Relaxed structures from a DFT study of the bcc W(110) / 7 Si atoms per nm² / bcc W(110) junction

They can include metastable forms and reference structures, such as a clean host or a free molecule. Learned potentials proposed many of the starting structures, and made any amorphous part.

The stack (Si4W76), relaxed in r2SCAN under constraints:
80
Lattice="7.7624 0 0 2.5875 7.3185 0 0 0 36" pbc="T T F"
W 3.881 0 6.5
W 1.294 0.915 6.5
W 6.469 1.83 6.5
W 3.881 2.744 6.5
W 1.294 3.659 6.5
W 6.469 4.574 6.5
W 3.881 5.489 6.5
W 9.056 6.404 6.5
W 0 0 8.741
W 5.175 0.915 8.741
W 2.587 1.83 8.741
W 7.762 2.744 8.741
W 5.175 3.659 8.741
W 2.587 4.574 8.741
W 7.762 5.489 8.741
W 5.175 6.404 8.741
W 1.292 0.922 10.978
W 6.471 1.827 10.99
W 3.883 2.745 10.979
W 9.057 3.665 10.994
W 6.467 4.568 10.994
W 3.879 5.488 10.979
W 9.054 6.406 10.99
W 6.47 7.312 10.978
W 5.173 0.927 13.221
W 2.577 1.82 13.191
W 7.761 2.754 13.225
W 5.162 3.657 13.232
W 2.6 4.576 13.232
W 7.764 5.479 13.225
W 5.185 6.413 13.191
W 2.59 7.306 13.221
Si 3.829 2.558 15.338
Si 3.934 5.674 15.338
W 1.299 0.951 15.425
W 6.44 1.83 15.436
W 9.085 6.402 15.436
W 6.463 7.282 15.425
W 1.33 3.672 15.458
W 6.432 4.561 15.458
W 5.184 0.943 17.632
W 2.614 1.858 17.611
W 7.799 2.738 17.645
W 7.725 5.495 17.645
W 5.148 6.375 17.611
W 2.578 7.29 17.633
Si 5.368 3.649 17.731
Si 2.394 4.584 17.731
W 3.87 0.004 19.845
W 1.304 0.911 19.846
W 6.456 1.833 19.848
W 3.887 2.754 19.838
W 3.874 5.479 19.838
W 9.068 6.4 19.848
W 9.043 3.651 19.878
W 6.481 4.582 19.878
W 7.76 0.003 22.08
W 5.176 0.911 22.08
W 2.593 1.829 22.076
W 7.768 2.741 22.091
W 5.173 3.657 22.09
W 2.589 4.576 22.09
W 7.756 5.492 22.091
W 5.169 6.404 22.076
W 3.881 0 24.329
W 1.293 0.915 24.329
W 6.468 1.83 24.329
W 3.881 2.744 24.329
W 1.293 3.659 24.329
W 6.468 4.574 24.329
W 3.881 5.489 24.329
W 9.056 6.404 24.329
W -0.001 0 26.569
W 5.174 0.915 26.569
W 2.587 1.83 26.569
W 7.762 2.744 26.569
W 5.174 3.659 26.569
W 2.587 4.574 26.569
W 7.762 5.489 26.569
W 5.174 6.404 26.569

The stack (Si4W76), relaxed in r2SCAN under constraints:
80
Lattice="7.7624 0 0 2.5875 7.3185 0 0 0 36" pbc="T T F"
W 3.881 0 6.5
W 1.294 0.915 6.5
W 6.469 1.83 6.5
W 3.881 2.744 6.5
W 1.294 3.659 6.5
W 6.469 4.574 6.5
W 3.881 5.489 6.5
W 9.056 6.404 6.5
W 0 0 8.741
W 5.175 0.915 8.741
W 2.587 1.83 8.741
W 7.762 2.744 8.741
W 5.175 3.659 8.741
W 2.587 4.574 8.741
W 7.762 5.489 8.741
W 5.175 6.404 8.741
W 3.886 0.006 10.979
W 1.299 0.91 10.986
W 6.469 1.83 10.979
W 3.887 2.751 10.99
W 9.05 3.657 10.981
W 6.46 4.57 10.989
W 3.88 5.49 10.986
W 9.059 6.397 10.985
W 7.757 0.005 13.213
W 5.182 0.925 13.215
W 2.568 1.83 13.186
W 7.75 2.741 13.215
W 2.602 4.555 13.219
W 7.765 5.508 13.186
W 5.19 6.384 13.218
W 5.182 3.65 13.269
Si 3.656 2.761 15.345
Si 6.526 4.793 15.347
W 3.889 0.077 15.414
W 1.309 0.893 15.415
Si 6.583 1.668 15.394
W 8.981 3.677 15.412
W 3.921 5.433 15.444
W 9.071 6.38 15.415
W 7.739 0.031 17.617
W 5.17 0.996 17.584
W 2.559 1.863 17.616
W 7.684 2.775 17.585
W 2.585 4.571 17.621
W 7.74 5.528 17.616
W 5.177 6.406 17.621
Si 5.143 3.703 17.796
W 3.868 0.035 19.833
W 1.277 0.944 19.836
W 6.444 1.861 19.837
W 9.025 3.681 19.833
W 3.863 5.514 19.832
W 9.033 6.429 19.837
W 3.853 2.764 19.863
W 6.458 4.609 19.863
W 7.741 0.029 22.071
W 5.156 0.938 22.081
W 2.567 1.86 22.072
W 7.744 2.769 22.08
W 5.154 3.688 22.082
W 2.561 4.605 22.081
W 7.739 5.518 22.072
W 5.152 6.438 22.082
W 3.86 0.029 24.322
W 1.272 0.944 24.322
W 6.447 1.859 24.322
W 3.86 2.773 24.322
W 9.034 3.688 24.322
W 6.447 4.603 24.322
W 3.86 5.518 24.322
W 9.034 6.433 24.322
W 7.741 0.029 26.563
W 5.153 0.944 26.563
W 2.566 1.859 26.563
W 7.741 2.773 26.563
W 5.153 3.688 26.563
W 2.566 4.603 26.563
W 7.741 5.518 26.563
W 5.153 6.433 26.563

The stack (Si4W84), relaxed in r2SCAN under constraints:
88
Lattice="7.7624 0 0 2.5875 7.3185 0 0 0 36" pbc="T T F"
W 3.881 0 6.5
W 1.294 0.915 6.5
W 6.469 1.83 6.5
W 3.881 2.744 6.5
W 1.294 3.659 6.5
W 6.469 4.574 6.5
W 3.881 5.489 6.5
W 9.056 6.404 6.5
W 0 0 8.741
W 5.175 0.915 8.741
W 2.587 1.83 8.741
W 7.762 2.744 8.741
W 5.175 3.659 8.741
W 2.587 4.574 8.741
W 7.762 5.489 8.741
W 5.175 6.404 8.741
W 3.881 0 10.982
W 1.291 0.919 10.983
W 6.468 1.828 10.992
W 3.879 2.749 10.982
W 1.293 3.659 10.993
W 6.47 4.568 10.981
W 3.883 5.489 10.992
W 9.061 6.401 10.983
W 0.009 0.007 13.231
W 5.182 0.924 13.201
W 2.592 1.827 13.227
W 7.758 2.744 13.227
W 5.166 3.653 13.23
W 2.589 4.577 13.227
W 7.758 5.493 13.231
W 5.164 6.398 13.2
Si 6.479 7.303 15.268
W 1.295 3.657 15.445
W 6.446 4.599 15.441
W 3.883 5.481 15.45
W 9.037 6.434 15.44
W 1.351 0.914 15.479
W 6.474 1.825 15.45
W 3.863 2.693 15.481
W 7.728 2.797 17.649
W 5.146 3.617 17.65
W 2.548 4.625 17.649
W 7.701 5.574 17.618
W 0.048 0.013 17.651
Si 5.375 0.933 17.726
Si 2.454 2.019 17.675
Si 5.091 6.219 17.725
W 3.851 0.041 19.785
W 1.284 0.945 19.845
W 3.854 2.764 19.845
W 9.04 3.682 19.849
W 6.431 4.625 19.843
W 9.018 6.454 19.841
W 6.466 1.859 19.876
W 3.855 5.499 19.877
W 7.748 0.031 22.083
W 5.148 0.938 22.074
W 2.565 1.861 22.083
W 7.735 2.779 22.079
W 5.149 3.683 22.085
W 2.562 4.61 22.079
W 7.742 5.518 22.078
W 5.161 6.436 22.075
W 3.86 0.028 24.314
W 1.272 0.945 24.312
W 6.446 1.858 24.315
W 3.858 2.774 24.311
W 9.034 3.689 24.323
W 6.448 4.605 24.314
W 3.861 5.519 24.315
W 9.032 6.433 24.315
W 7.74 0.03 26.562
W 5.153 0.945 26.562
W 2.565 1.859 26.562
W 7.74 2.774 26.562
W 5.153 3.689 26.562
W 2.565 4.604 26.562
W 7.74 5.519 26.562
W 5.153 6.434 26.562
W 3.859 0.03 28.803
W 1.272 0.945 28.803
W 6.447 1.859 28.803
W 3.859 2.774 28.803
W 9.034 3.689 28.803
W 6.447 4.604 28.803
W 3.859 5.519 28.803
W 9.034 6.434 28.803

The stack (Si4W75), relaxed in r2SCAN under constraints:
79
Lattice="7.7624 0 0 2.5875 7.3185 0 0 0 36" pbc="T T F"
W 3.881 0 6.5
W 1.294 0.915 6.5
W 6.469 1.83 6.5
W 3.881 2.744 6.5
W 1.294 3.659 6.5
W 6.469 4.574 6.5
W 3.881 5.489 6.5
W 9.056 6.404 6.5
W 0 0 8.741
W 5.175 0.915 8.741
W 2.587 1.83 8.741
W 7.762 2.744 8.741
W 5.175 3.659 8.741
W 2.587 4.574 8.741
W 7.762 5.489 8.741
W 5.175 6.404 8.741
W 1.285 0.915 10.998
W 6.468 1.825 10.973
W 3.88 2.744 10.965
W 1.298 3.654 10.977
W 6.481 4.584 10.989
W 3.894 5.495 10.992
W 9.049 6.405 10.982
W 6.452 7.311 11
W 5.187 0.915 13.186
W 2.604 1.826 13.211
W 7.754 2.765 13.192
W 5.177 3.66 13.168
W 2.558 4.598 13.182
W 2.584 7.301 13.223
W 7.743 5.485 13.26
W 5.181 6.392 13.286
Si 6.477 4.465 15.343
Si 3.908 0.262 15.36
W 1.303 0.958 15.379
W 6.47 1.785 15.381
W 3.898 2.862 15.362
W 9.032 3.716 15.406
Si 3.274 5.73 15.368
W 5.316 6.345 17.395
W 5.225 0.883 17.542
W 2.65 1.795 17.542
W 5.247 3.652 17.543
W 2.617 7.272 17.513
W 7.811 2.751 17.563
W 2.627 4.575 17.572
Si 7.878 5.493 17.649
W 1.35 0.878 19.739
W 3.965 5.462 19.737
W 6.524 7.267 19.732
W 6.525 1.797 19.757
W 3.942 2.714 19.771
W 1.352 3.634 19.758
W 6.535 4.546 19.761
W 9.126 6.389 19.783
W 5.237 0.888 21.997
W 2.652 1.797 21.979
W 7.831 2.709 21.997
W 5.244 3.63 21.987
W 2.662 4.545 21.995
W 7.831 5.461 21.99
W 5.241 6.378 21.985
W 2.656 7.288 21.984
W 1.36 0.885 24.234
W 6.535 1.8 24.234
W 3.947 2.715 24.234
W 1.36 3.629 24.234
W 6.535 4.544 24.234
W 3.947 5.459 24.234
W 9.122 6.374 24.234
W 6.535 7.289 24.234
W 5.241 0.885 26.475
W 2.654 1.8 26.475
W 7.829 2.715 26.475
W 5.241 3.629 26.475
W 2.654 4.544 26.475
W 7.829 5.459 26.475
W 5.241 6.374 26.475
W 2.654 7.289 26.475

The stack (Si4W83), relaxed in r2SCAN under constraints:
87
Lattice="7.7624 0 0 2.5875 7.3185 0 0 0 36" pbc="T T F"
W 3.881 0 6.5
W 1.294 0.915 6.5
W 6.469 1.83 6.5
W 3.881 2.744 6.5
W 1.294 3.659 6.5
W 6.469 4.574 6.5
W 3.881 5.489 6.5
W 9.056 6.404 6.5
W 0 0 8.741
W 5.175 0.915 8.741
W 2.587 1.83 8.741
W 7.762 2.744 8.741
W 5.175 3.659 8.741
W 2.587 4.574 8.741
W 7.762 5.489 8.741
W 5.175 6.404 8.741
W 3.883 0.003 10.985
W 1.294 0.919 10.99
W 6.471 1.83 10.991
W 3.877 2.749 10.979
W 9.054 3.658 10.997
W 6.471 4.57 10.978
W 3.885 5.49 10.988
W 9.064 6.405 10.98
W 0.018 0.005 13.239
W 5.18 0.932 13.194
W 2.578 1.81 13.244
W 7.754 2.738 13.236
W 5.165 3.658 13.219
W 2.583 4.575 13.204
W 7.754 5.495 13.218
W 5.175 6.408 13.215
Si 3.932 0.036 15.329
W 3.866 2.745 15.433
W 9.052 3.657 15.433
W 6.452 4.611 15.411
W 3.889 5.513 15.431
W 9.03 6.436 15.404
W 6.43 1.815 15.465
W 1.37 0.887 15.582
Si 7.098 0.268 17.611
Si 2.553 2.121 17.618
W 7.711 2.821 17.596
W 5.113 3.65 17.593
W 2.537 4.724 17.612
W 7.67 5.577 17.569
Si 5.115 6.328 17.636
W 3.796 0.034 19.708
W 1.233 0.935 19.683
W 6.398 1.844 19.746
W 3.828 2.776 19.786
W 9.008 3.688 19.763
W 6.395 4.629 19.782
W 3.818 5.525 19.804
W 8.96 6.463 19.789
W 7.712 0.04 21.984
W 5.104 0.952 21.993
W 2.508 1.859 21.976
W 7.69 2.779 21.978
W 5.111 3.69 22.005
W 2.523 4.609 22.012
W 7.703 5.519 22
W 5.125 6.448 21.987
W 3.819 0.037 24.223
W 1.23 0.95 24.222
W 6.406 1.862 24.223
W 3.816 2.78 24.23
W 8.99 3.692 24.229
W 6.406 4.609 24.23
W 3.819 5.524 24.23
W 8.993 6.44 24.228
W 7.7 0.035 26.473
W 5.113 0.95 26.473
W 2.525 1.865 26.473
W 7.7 2.78 26.473
W 5.113 3.695 26.473
W 2.525 4.609 26.473
W 7.7 5.524 26.473
W 5.113 6.439 26.473
W 3.819 0.035 28.714
W 1.231 0.95 28.714
W 6.406 1.865 28.714
W 3.819 2.78 28.714
W 8.994 3.695 28.714
W 6.406 4.609 28.714
W 3.819 5.524 28.714
W 8.994 6.439 28.714

The stack (Si4W75), relaxed in r2SCAN under constraints:
79
Lattice="7.7624 0 0 2.5875 7.3185 0 0 0 36" pbc="T T F"
W 3.881 0 6.5
W 1.294 0.915 6.5
W 6.469 1.83 6.5
W 3.881 2.744 6.5
W 1.294 3.659 6.5
W 6.469 4.574 6.5
W 3.881 5.489 6.5
W 9.056 6.404 6.5
W 0 0 8.741
W 5.175 0.915 8.741
W 2.587 1.83 8.741
W 7.762 2.744 8.741
W 5.175 3.659 8.741
W 2.587 4.574 8.741
W 7.762 5.489 8.741
W 5.175 6.404 8.741
W 3.881 0 10.979
W 1.29 0.921 10.983
W 6.459 1.826 10.983
W 3.881 2.749 10.986
W 1.295 3.656 10.984
W 6.475 4.577 10.99
W 3.886 5.49 10.982
W 9.049 6.397 10.984
W 0.014 0.001 13.173
W 5.172 0.903 13.227
W 2.597 1.818 13.207
W 7.75 2.767 13.222
W 5.184 3.652 13.199
W 2.579 4.594 13.208
W 5.182 6.397 13.222
W 7.751 5.493 13.268
Si 9.196 6.435 15.318
Si 3.759 0.099 15.434
W 1.271 0.925 15.381
W 6.457 1.781 15.399
W 3.848 2.76 15.404
W 9.044 3.715 15.417
Si 6.445 4.398 15.426
W 3.912 5.469 15.406
W 5.154 0.797 17.522
W 5.195 6.328 17.538
W 2.583 7.259 17.546
W 2.59 1.775 17.568
W 7.766 2.769 17.562
W 5.18 3.585 17.585
Si 2.591 4.493 17.634
W 6.483 4.509 19.749
W 9.051 6.301 19.706
W 6.482 7.232 19.745
W 1.284 0.842 19.758
W 6.456 1.745 19.764
W 3.874 2.682 19.759
W 1.276 3.575 19.792
W 3.889 5.428 19.773
W 5.17 0.837 21.973
W 2.586 1.744 21.999
W 7.758 2.662 21.99
W 5.179 3.585 21.985
W 2.587 4.493 21.996
W 7.757 5.414 21.99
W 5.167 6.328 21.988
W 2.572 7.236 21.976
W 1.288 0.836 24.232
W 6.463 1.751 24.232
W 3.876 2.666 24.232
W 1.288 3.581 24.232
W 6.463 4.496 24.232
W 3.876 5.41 24.232
W 9.051 6.325 24.232
W 6.463 7.24 24.232
W 5.17 0.836 26.473
W 2.582 1.751 26.473
W 7.757 2.666 26.473
W 5.17 3.581 26.473
W 2.582 4.496 26.473
W 7.757 5.41 26.473
W 5.17 6.325 26.473
W 2.582 7.24 26.473

One of the parted halves (Si4W36), relaxed in r2SCAN with the first 16 atoms held:
40
Lattice="7.7624 0 0 2.5875 7.3185 0 0 0 36" pbc="T T F"
W 3.881 0 6.5
W 1.294 0.915 6.5
W 6.469 1.83 6.5
W 3.881 2.744 6.5
W 1.294 3.659 6.5
W 6.469 4.574 6.5
W 3.881 5.489 6.5
W 9.056 6.404 6.5
W 0 0 8.741
W 5.175 0.915 8.741
W 2.587 1.83 8.741
W 7.762 2.744 8.741
W 5.175 3.659 8.741
W 2.587 4.574 8.741
W 7.762 5.489 8.741
W 5.175 6.404 8.741
W 3.882 0.003 10.984
W 1.292 0.911 10.983
W 6.471 1.816 10.988
W 3.895 2.743 10.986
W 1.304 3.664 10.97
W 6.458 4.57 10.97
W 3.866 5.49 10.988
W 9.053 6.417 10.989
W 2.545 1.85 13.193
W 7.721 2.776 13.189
W 5.136 3.656 13.247
W 7.804 5.459 13.192
W 5.216 6.383 13.196
W 5.161 0.927 13.262
W 2.626 4.578 13.251
W 2.599 7.308 13.263
W 1.305 1.061 15.332
W 6.466 1.963 15.336
Si 3.902 2.388 15.309
Si 3.855 5.858 15.315
W 9.054 6.282 15.338
W 6.453 7.183 15.334
Si 8.91 3.631 15.409
Si 6.595 4.615 15.406

One of the parted halves (W40), relaxed in r2SCAN with the first 16 atoms held:
40
Lattice="7.7624 0 0 2.5875 7.3185 0 0 0 36" pbc="T T F"
W 3.881 0 24.329
W 1.293 0.915 24.329
W 6.468 1.83 24.329
W 3.881 2.744 24.329
W 1.293 3.659 24.329
W 6.468 4.574 24.329
W 3.881 5.489 24.329
W 9.056 6.404 24.329
W -0.001 0 26.569
W 5.174 0.915 26.569
W 2.587 1.83 26.569
W 7.762 2.744 26.569
W 5.174 3.659 26.569
W 2.587 4.574 26.569
W 7.762 5.489 26.569
W 5.174 6.404 26.569
W 5.173 0.914 17.678
W 2.586 1.829 17.678
W 7.76 2.744 17.678
W 5.173 3.659 17.677
W 2.586 4.573 17.678
W 7.76 5.488 17.678
W 5.173 6.403 17.677
W 10.348 7.318 17.678
W 3.88 0 19.838
W 1.292 0.914 19.838
W 6.467 1.829 19.838
W 3.88 2.744 19.838
W 9.055 3.659 19.838
W 6.467 4.574 19.838
W 3.88 5.489 19.838
W 9.055 6.403 19.838
W 7.761 0 22.085
W 5.174 0.915 22.085
W 2.586 1.829 22.085
W 7.761 2.744 22.085
W 5.174 3.659 22.085
W 2.586 4.574 22.085
W 7.761 5.489 22.085
W 5.174 6.403 22.085

One of the parted halves (Si4W44), relaxed in r2SCAN with the first 16 atoms held:
48
Lattice="7.7624 0 0 2.5875 7.3185 0 0 0 36" pbc="T T F"
W 3.881 0 24.329
W 1.293 0.915 24.329
W 6.468 1.83 24.329
W 3.881 2.744 24.329
W 1.293 3.659 24.329
W 6.468 4.574 24.329
W 3.881 5.489 24.329
W 9.056 6.404 24.329
W -0.001 0 26.569
W 5.174 0.915 26.569
W 2.587 1.83 26.569
W 7.762 2.744 26.569
W 5.174 3.659 26.569
W 2.587 4.574 26.569
W 7.762 5.489 26.569
W 5.174 6.404 26.569
Si 8.926 3.627 15.425
Si 6.594 4.608 15.425
W 1.3 1.053 15.49
W 6.458 1.945 15.488
Si 3.898 2.385 15.517
Si 3.864 5.85 15.515
W 9.066 6.29 15.488
W 6.462 7.182 15.49
W 5.162 0.926 17.562
W 2.545 1.85 17.63
W 7.723 2.777 17.631
W 5.136 3.656 17.572
W 2.627 4.576 17.571
W 7.802 5.455 17.63
W 5.217 6.382 17.629
W 2.6 7.307 17.562
W 3.881 0.002 19.846
W 1.293 0.911 19.846
W 6.47 1.816 19.843
W 3.897 2.742 19.841
W 3.865 5.49 19.841
W 9.055 6.416 19.843
W 1.302 3.661 19.859
W 6.46 4.572 19.859
W 5.176 0.917 22.088
W 2.587 1.827 22.083
W 7.761 2.743 22.082
W 5.174 3.661 22.075
W 2.588 4.572 22.075
W 7.763 5.49 22.082
W 5.175 6.406 22.083
W 10.348 7.316 22.088

One of the parted halves (Si4W44), relaxed in r2SCAN with the first 16 atoms held:
48
Lattice="7.7624 0 0 2.5875 7.3185 0 0 0 36" pbc="T T F"
W 3.881 0 6.5
W 1.294 0.915 6.5
W 6.469 1.83 6.5
W 3.881 2.744 6.5
W 1.294 3.659 6.5
W 6.469 4.574 6.5
W 3.881 5.489 6.5
W 9.056 6.404 6.5
W 0 0 8.741
W 5.175 0.915 8.741
W 2.587 1.83 8.741
W 7.762 2.744 8.741
W 5.175 3.659 8.741
W 2.587 4.574 8.741
W 7.762 5.489 8.741
W 5.175 6.404 8.741
W 3.883 0 10.988
W 1.292 0.915 10.988
W 6.467 1.829 10.98
W 3.88 2.746 10.995
W 9.053 3.661 10.985
W 6.472 4.573 10.985
W 3.882 5.488 10.995
W 9.058 6.405 10.98
W 7.752 0.006 13.227
W 5.185 0.911 13.227
W 2.592 1.838 13.21
W 7.76 2.746 13.224
W 5.17 3.645 13.227
W 2.592 4.59 13.227
W 7.764 5.49 13.224
W 5.17 6.397 13.21
W 3.862 0.05 15.439
W 1.312 0.868 15.439
W 1.3 3.613 15.439
W 6.461 4.623 15.44
W 6.462 1.845 15.507
W 3.897 2.783 15.5
W 3.864 5.454 15.5
W 9.062 6.391 15.507
W 5.074 0.962 17.582
Si 2.512 1.722 17.643
W 7.894 2.708 17.579
Si 5.511 3.523 17.554
Si 2.251 4.712 17.553
W 7.63 5.528 17.579
Si 5.25 6.517 17.644
W 2.687 7.272 17.582

One of the parted halves (W32), relaxed in r2SCAN with the first 16 atoms held:
32
Lattice="7.7624 0 0 2.5875 7.3185 0 0 0 36" pbc="T T F"
W 3.881 0 24.329
W 1.293 0.915 24.329
W 6.468 1.83 24.329
W 3.881 2.744 24.329
W 1.293 3.659 24.329
W 6.468 4.574 24.329
W 3.881 5.489 24.329
W 9.056 6.404 24.329
W -0.001 0 26.569
W 5.174 0.915 26.569
W 2.587 1.83 26.569
W 7.762 2.744 26.569
W 5.174 3.659 26.569
W 2.587 4.574 26.569
W 7.762 5.489 26.569
W 5.174 6.404 26.569
W 3.881 0 19.916
W 1.293 0.915 19.915
W 6.468 1.83 19.915
W 3.881 2.745 19.916
W 9.055 3.659 19.916
W 6.468 4.574 19.916
W 3.881 5.489 19.915
W 9.056 6.404 19.915
W 0 0 22.076
W 5.174 0.915 22.076
W 2.587 1.83 22.076
W 7.762 2.745 22.076
W 5.174 3.659 22.076
W 2.587 4.574 22.076
W 7.762 5.489 22.076
W 5.174 6.404 22.076

One of the parted halves (W32), relaxed in r2SCAN with the first 16 atoms held:
32
Lattice="7.7624 0 0 2.5875 7.3185 0 0 0 36" pbc="T T F"
W 3.881 0 6.5
W 1.294 0.915 6.5
W 6.469 1.83 6.5
W 3.881 2.744 6.5
W 1.294 3.659 6.5
W 6.469 4.574 6.5
W 3.881 5.489 6.5
W 9.056 6.404 6.5
W 0 0 8.741
W 5.175 0.915 8.741
W 2.587 1.83 8.741
W 7.762 2.744 8.741
W 5.175 3.659 8.741
W 2.587 4.574 8.741
W 7.762 5.489 8.741
W 5.175 6.404 8.741
W 3.881 0 10.993
W 1.294 0.915 10.993
W 6.469 1.83 10.993
W 3.881 2.744 10.993
W 1.294 3.659 10.993
W 6.469 4.574 10.993
W 3.881 5.489 10.993
W 9.056 6.403 10.993
W 0 -0.001 13.154
W 5.175 0.914 13.154
W 2.587 1.829 13.154
W 7.762 2.744 13.154
W 5.175 3.659 13.154
W 2.587 4.574 13.154
W 7.762 5.488 13.154
W 5.175 6.403 13.154

One of the parted halves (Si4W44), relaxed in r2SCAN with the first 16 atoms held:
48
Lattice="7.7624 0 0 2.5875 7.3185 0 0 0 36" pbc="T T F"
W 3.881 0 24.329
W 1.293 0.915 24.329
W 6.468 1.83 24.329
W 3.881 2.744 24.329
W 1.293 3.659 24.329
W 6.468 4.574 24.329
W 3.881 5.489 24.329
W 9.056 6.404 24.329
W -0.001 0 26.569
W 5.174 0.915 26.569
W 2.587 1.83 26.569
W 7.762 2.744 26.569
W 5.174 3.659 26.569
W 2.587 4.574 26.569
W 7.762 5.489 26.569
W 5.174 6.404 26.569
Si 8.939 3.617 15.427
Si 6.607 4.603 15.422
W 1.303 1.046 15.489
W 6.461 1.941 15.487
Si 3.901 2.376 15.513
Si 3.868 5.841 15.52
W 9.069 6.28 15.49
W 6.464 7.175 15.491
W 5.163 0.924 17.562
W 2.545 1.851 17.628
W 7.723 2.776 17.629
W 5.135 3.656 17.568
W 2.626 4.575 17.573
W 7.802 5.454 17.633
W 5.217 6.381 17.631
W 2.6 7.306 17.563
W 3.882 0.003 19.847
W 1.294 0.911 19.846
W 6.47 1.816 19.842
W 3.898 2.742 19.84
W 3.865 5.49 19.842
W 9.055 6.416 19.844
W 1.302 3.66 19.859
W 6.46 4.571 19.859
W 5.176 0.917 22.088
W 2.587 1.826 22.083
W 7.761 2.743 22.082
W 5.174 3.66 22.075
W 2.588 4.572 22.076
W 7.762 5.489 22.082
W 5.175 6.406 22.083
W 2.586 7.316 22.088

One of the parted halves (Si3W44), relaxed in r2SCAN with the first 16 atoms held:
47
Lattice="7.7624 0 0 2.5875 7.3185 0 0 0 36" pbc="T T F"
W 3.881 0 6.5
W 1.294 0.915 6.5
W 6.469 1.83 6.5
W 3.881 2.744 6.5
W 1.294 3.659 6.5
W 6.469 4.574 6.5
W 3.881 5.489 6.5
W 9.056 6.404 6.5
W 0 0 8.741
W 5.175 0.915 8.741
W 2.587 1.83 8.741
W 7.762 2.744 8.741
W 5.175 3.659 8.741
W 2.587 4.574 8.741
W 7.762 5.489 8.741
W 5.175 6.404 8.741
W 3.88 0 10.984
W 1.291 0.918 10.983
W 6.466 1.832 10.977
W 3.883 2.747 10.993
W 9.055 3.661 10.99
W 6.467 4.572 10.991
W 3.887 5.489 10.986
W 9.054 6.404 10.985
W 7.761 0.004 13.198
W 5.173 0.913 13.22
W 2.601 1.839 13.226
W 7.756 2.74 13.222
W 5.176 3.657 13.236
W 2.589 4.582 13.217
W 7.743 5.483 13.235
W 5.169 6.409 13.219
W 3.907 0.011 15.422
W 6.424 1.81 15.445
W 9.031 3.659 15.398
W 3.921 5.496 15.448
W 1.295 0.933 15.485
W 3.86 2.811 15.538
W 9.089 6.361 15.47
W 6.457 4.562 15.562
W 5.108 0.846 17.521
Si 7.688 2.564 17.513
Si 2.67 4.466 17.477
W 7.92 5.479 17.547
W 2.715 7.143 17.542
W 2.532 1.844 17.562
Si 5.388 6.491 17.606

One of the parted halves (SiW32), relaxed in r2SCAN with the first 16 atoms held:
33
Lattice="7.7624 0 0 2.5875 7.3185 0 0 0 36" pbc="T T F"
W 3.881 0 24.329
W 1.293 0.915 24.329
W 6.468 1.83 24.329
W 3.881 2.744 24.329
W 1.293 3.659 24.329
W 6.468 4.574 24.329
W 3.881 5.489 24.329
W 9.056 6.404 24.329
W -0.001 0 26.569
W 5.174 0.915 26.569
W 2.587 1.83 26.569
W 7.762 2.744 26.569
W 5.174 3.659 26.569
W 2.587 4.574 26.569
W 7.762 5.489 26.569
W 5.174 6.404 26.569
Si 5.175 3.659 18.133
W 6.443 1.861 19.836
W 3.905 5.456 19.836
W 3.881 0 19.931
W 1.28 0.905 19.927
W 3.816 2.699 19.914
W 1.293 3.659 19.931
W 6.533 4.621 19.914
W 9.069 6.413 19.926
W 0 0 22.058
W 5.173 0.919 22.072
W 2.57 1.818 22.104
W 7.758 2.747 22.072
W 5.174 3.659 22.081
W 2.591 4.571 22.072
W 7.779 5.5 22.104
W 5.176 6.4 22.072
